Relaxed crystal structures

PbTa3S6 (P63/mcm), relaxed in r2SCAN+rVV10:
{"group": "P6_3/mcm", "cell": {"a": 5.781, "c": 14.843}, "sites": [["Pb", "2b", 0, 0, 0], ["Ta", "2a", 0, 0, 0.25], ["Ta", "4c", "1/3", "2/3", 0.25], ["S", "12k", 0.3369, 0, 0.1456]]}
